Relaxed crystal structures

Ba2InPaO6 (R-3), relaxed in r2SCAN:
{"group": "R-3", "cell": {"a": 6.111, "c": 14.839}, "sites": [["Ba", "6c", 0, 0, 0.2492], ["In", "3a", 0, 0, 0], ["Pa", "3b", 0, 0, 0.5], ["O", "18f", -0.0003, 0.4523, 0.7503]]}

Sr2InPaO6 (P21/c), relaxed in r2SCAN:
{"group": "P2_1/n", "cell": {"a": 5.903, "b": 6.017, "c": 8.404, "beta": 90.32}, "sites": [["Sr", "4e", 0.9887, 0.0431, 0.2511], ["In", "2b", 0.5, 0, 0], ["Pa", "2c", 0, 0.5, 0], ["O", "4e", 0.0925, 0.4684, 0.2497], ["O", "4e", 0.7055, 0.2946, 0.0475], ["O", "4e", 0.7053, 0.2919, 0.4497]]}

Ra2InPaO6 (Fm-3m), relaxed in r2SCAN:
{"group": "Fm-3m", "cell": {"a": 8.711}, "sites": [["Ra", "8c", 0.25, 0.25, 0.25], ["In", "4a", 0, 0, 0], ["Pa", "4b", 0.5, 0.5, 0.5], ["O", "24e", 0.2506, 0, 0]]}

Ra2InPaO6 (P4/mmm), relaxed in r2SCAN:
{"group": "P4/mmm", "cell": {"a": 4.378, "c": 8.708}, "sites": [["Ra", "2h", 0.5, 0.5, 0.2197], ["In", "1a", 0, 0, 0], ["Pa", "1b", 0, 0, 0.5], ["O", "2f", 0, 0.5, 0], ["O", "2e", 0, 0.5, 0.5], ["O", "2g", 0, 0, 0.256]]}

Ra2InPaO6 (P-3m1), relaxed in r2SCAN:
{"group": "P-3m1", "cell": {"a": 6.216, "c": 15.354}, "sites": [["Ra", "2c", 0, 0, 0.2489], ["Ra", "2d", "1/3", "2/3", 0.094], ["Ra", "2d", "1/3", "2/3", 0.3867], ["In", "1a", 0, 0, 0], ["In", "2d", "1/3", "2/3", 0.6481], ["Pa", "1b", 0, 0, 0.5], ["Pa", "2d", "1/3", "2/3", 0.8436], ["O", "6i", 0.511, 0.489, 0.2489], ["O", "6i", 0.8355, 0.1645, 0.0816], ["O", "6i", 0.8385, 0.1615, 0.4159]]}
